Relaxed structures: P-3m1 Ba3MgNb2O9(0001) on P-3m1 Ba5Nb4O15(0001)

2 cells of Ba3MgNb2O9(0001) on 2 of Ba5Nb4O15(0001), with [2-1-10] along [11-20]; the film is strained by +0.5% and +0.5% in the plane and −0.1% along its normal. The learned potential PET-MAD placed the film on the substrate, for up to three pairs of terminations. DFT then relaxed up to 6 Å on each side of the interface, with the rest of the substrate held and the rest of the film rigid, and the same atoms of each slab alone.

The interface (38 Ba, 6 Mg, 28 Nb and 114 O atoms), relaxed in r2SCAN+rVV10:
186
Lattice="5.789 0 0 0 10.0268 0 0 0 57.6" pbc="T T F"
Ba 0.001 3.347 7.143
Ba 2.896 8.36 7.143
O 1.411 0.825 7.399
O 4.366 0.81 7.402
O 2.9 3.378 7.403
O 1.471 5.823 7.402
O 4.306 5.839 7.399
O 0.005 8.391 7.403
Nb 0 0.001 8.217
Nb 2.894 5.015 8.217
Ba 2.894 1.672 9.459
Ba 5.788 6.685 9.459
O 5.787 1.716 9.712
O 1.411 4.155 9.713
O 4.381 4.158 9.711
O 2.893 6.729 9.712
O 1.487 9.171 9.711
O 4.305 9.168 9.713
Nb 0 3.344 10.757
Nb 2.895 8.357 10.757
Ba 0 0 11.989
O 2.894 0 11.989
O 1.447 2.507 11.989
O 4.342 2.507 11.989
O 0 5.013 11.989
Ba 2.894 5.013 11.989
O 1.447 7.52 11.989
O 4.342 7.52 11.989
Nb 2.894 1.671 13.227
Nb 0 6.685 13.227
O 1.469 0.848 14.251
O 4.32 0.848 14.251
O 2.894 3.317 14.251
O 1.426 5.861 14.251
O 4.363 5.861 14.251
O 0 8.331 14.251
Ba 0 3.342 14.445
Ba 2.894 8.356 14.445
Nb 0 0 15.722
Nb 2.894 5.013 15.722
O 0 1.647 16.549
O 1.468 4.19 16.549
O 4.321 4.19 16.549
O 2.894 6.66 16.549
O 1.426 9.204 16.549
O 4.363 9.204 16.549
Ba 2.894 1.671 17.027
Ba 0 6.685 17.027
Ba 0 3.342 18.703
Ba 2.894 8.356 18.703
O 1.426 0.823 19.181
O 4.363 0.823 19.181
O 2.894 3.367 19.181
O 1.468 5.837 19.181
O 4.321 5.837 19.181
O 0 8.38 19.181
Nb 0 0 20.008
Nb 2.894 5.013 20.008
Ba 2.894 1.671 21.285
Ba 0 6.685 21.285
O 0 1.696 21.48
O 1.426 4.165 21.48
O 4.363 4.165 21.48
O 2.894 6.709 21.48
O 1.469 9.179 21.48
O 4.32 9.179 21.48
Nb 0 3.342 22.503
Nb 2.894 8.356 22.503
Ba 0 0 23.742
O 2.894 0 23.742
O 1.447 2.507 23.742
O 4.342 2.507 23.742
O 0 5.013 23.742
Ba 2.894 5.013 23.742
O 1.447 7.52 23.742
O 4.342 7.52 23.742
Nb 2.894 1.669 24.961
Nb 0 6.688 24.99
O 1.458 0.874 25.987
O 4.33 0.875 25.988
O 2.894 3.319 26.001
O 1.418 5.837 26.013
O 4.371 5.837 26.012
O 0 8.335 25.992
Ba 0 3.366 26.201
Ba 2.896 8.329 26.285
Nb 0.001 0.065 27.429
Nb 2.895 4.95 27.478
O 2.896 6.566 28.295
O 1.379 9.252 28.276
O 4.412 9.253 28.276
O 0.001 1.675 28.404
O 1.471 4.164 28.402
O 4.318 4.162 28.401
Ba 2.897 1.53 28.79
Ba 0.001 6.825 28.796
Mg 0 3.353 29.833
O 1.497 2.509 30.965
O 4.293 2.51 30.964
O 0.001 5.053 30.971
Ba 2.896 5.127 31.017
Ba 0.003 9.951 31.023
O 2.897 0.155 31.062
O 1.353 7.45 31.073
O 4.436 7.449 31.074
Nb 2.895 1.712 32.09
Nb 0 6.672 32.107
Ba 2.895 8.378 33.211
O 1.437 0.867 33.325
O 4.355 0.869 33.326
Ba 0.001 3.35 33.349
O 2.896 3.377 33.33
O 1.459 5.826 33.356
O 4.334 5.824 33.355
O 0.001 8.371 33.35
Nb 0 0.005 34.621
Nb 2.895 5.035 34.622
O 0.005 1.634 35.65
O 1.493 4.213 35.65
O 2.9 6.647 35.65
O 4.387 9.226 35.65
Ba 2.896 1.683 35.698
O 4.296 4.216 35.651
Ba 0.001 6.696 35.698
O 1.402 9.23 35.651
Mg 0.001 3.355 36.878
Mg 2.896 8.368 36.878
Ba 0.001 0.012 38.057
O 2.894 0.062 38.105
O 1.493 2.493 38.105
O 4.298 2.496 38.105
Ba 2.895 5.026 38.057
O 5.788 5.075 38.105
O 1.403 7.51 38.105
O 4.388 7.506 38.105
Nb 2.895 1.683 39.143
Nb 0.001 6.697 39.143
O 1.448 0.846 40.408
O 4.342 0.849 40.41
Ba 0.001 3.354 40.409
O 2.895 3.355 40.408
O 1.447 5.862 40.41
O 4.343 5.86 40.408
O 0.001 8.368 40.408
Ba 2.895 8.368 40.409
Nb 0.001 0.012 41.674
Nb 2.895 5.026 41.674
O 0.005 1.634 42.713
O 1.493 4.213 42.713
O 4.296 4.216 42.714
O 2.9 6.647 42.713
O 1.402 9.23 42.714
O 4.387 9.226 42.713
Ba 2.896 1.683 42.76
Ba 0.001 6.696 42.76
Mg 0.001 3.355 43.941
Mg 2.896 8.368 43.941
Ba 0.001 0.012 45.12
Ba 2.895 5.026 45.12
O 2.894 0.062 45.168
O 1.493 2.493 45.168
O 4.298 2.496 45.168
O 5.788 5.075 45.168
O 1.403 7.51 45.168
O 4.388 7.506 45.168
Nb 2.896 1.7 46.212
Nb 0.001 6.692 46.224
Ba 2.897 8.372 47.311
O 1.467 0.816 47.507
O 4.323 0.814 47.508
Ba 0.003 3.347 47.526
O 2.895 3.33 47.465
O 1.441 5.9 47.474
O 4.349 5.903 47.472
O 5.788 8.323 47.513
Nb 0.003 0.062 48.806
Nb 2.897 4.999 48.786
O 0 1.634 49.705
O 1.5 4.208 49.676
O 4.295 4.206 49.672
Ba 0.004 6.514 49.71
Ba 2.901 1.846 49.799
O 2.897 6.626 49.884
O 1.381 9.24 49.894
O 4.411 9.249 49.899
Mg 2.897 8.375 50.468

The strained slab of P-3m1 Ba3MgNb2O9(0001) alone (18 Ba, 6 Mg, 12 Nb and 54 O atoms), relaxed in r2SCAN+rVV10:
90
Lattice="5.789 0 0 0 10.0268 0 0 0 33.6" pbc="T T F"
Mg 5.784 3.343 6.732
O 1.477 2.434 7.324
O 4.252 2.511 7.316
O 0.028 5.085 7.331
Ba 5.784 9.888 7.425
O 2.934 0.059 7.518
Ba 2.9 5.202 7.508
O 1.399 7.526 7.532
O 4.388 7.496 7.529
Nb 2.891 1.639 8.405
Nb 0.006 6.722 8.419
O 1.436 0.868 9.707
O 4.375 0.888 9.705
O 2.888 3.392 9.697
O 1.458 5.826 9.739
O 4.341 5.813 9.736
Ba 2.898 8.374 9.689
O 5.785 8.39 9.747
Ba 0.001 3.351 9.889
Nb 2.897 5.031 10.991
Nb 0.001 10.025 11.002
O 0.007 1.633 12.043
O 1.494 4.212 12.043
O 4.297 4.216 12.044
O 2.901 6.646 12.043
O 1.403 9.229 12.044
O 4.389 9.225 12.043
Ba 2.897 1.682 12.09
Ba 0.003 6.696 12.09
Mg 0.003 3.354 13.271
Mg 2.897 8.367 13.271
Ba 0.002 0.012 14.45
Ba 2.897 5.025 14.45
O 2.895 0.061 14.498
O 1.494 2.492 14.498
O 4.299 2.495 14.498
O 0.001 5.074 14.498
O 1.405 7.509 14.498
O 4.389 7.506 14.498
Nb 2.897 1.682 15.536
Nb 0.002 6.696 15.536
O 1.45 0.846 16.801
O 4.343 0.848 16.803
Ba 0.002 3.354 16.802
O 2.897 3.354 16.801
O 1.449 5.861 16.803
O 4.344 5.859 16.801
O 0.002 8.367 16.801
Ba 2.897 8.367 16.802
Nb 0.002 0.012 18.067
Nb 2.897 5.025 18.067
O 0.007 1.633 19.106
O 1.494 4.212 19.105
O 4.297 4.216 19.107
O 2.901 6.646 19.106
O 1.403 9.229 19.107
O 4.389 9.225 19.105
Ba 2.897 1.682 19.153
Ba 0.003 6.696 19.153
Mg 0.003 3.354 20.334
Mg 2.897 8.367 20.334
Ba 0.002 0.012 21.513
Ba 2.897 5.025 21.513
O 2.895 0.061 21.561
O 1.494 2.492 21.561
O 4.299 2.495 21.561
O 0.001 5.074 21.561
O 1.405 7.509 21.561
O 4.389 7.506 21.561
Nb 2.897 1.699 22.605
Nb 0.003 6.692 22.617
Ba 2.898 8.371 23.704
O 1.468 0.815 23.9
O 4.324 0.813 23.901
Ba 0.005 3.346 23.918
O 2.897 3.33 23.858
O 1.442 5.899 23.867
O 4.35 5.902 23.865
O 0 8.323 23.906
Nb 0.004 0.062 25.199
Nb 2.899 4.998 25.179
O 0.002 1.634 26.098
O 1.502 4.207 26.069
O 4.297 4.205 26.065
Ba 0.005 6.513 26.103
Ba 2.902 1.846 26.192
O 2.898 6.626 26.277
O 1.382 9.24 26.287
O 4.412 9.248 26.292
Mg 2.898 8.374 26.861
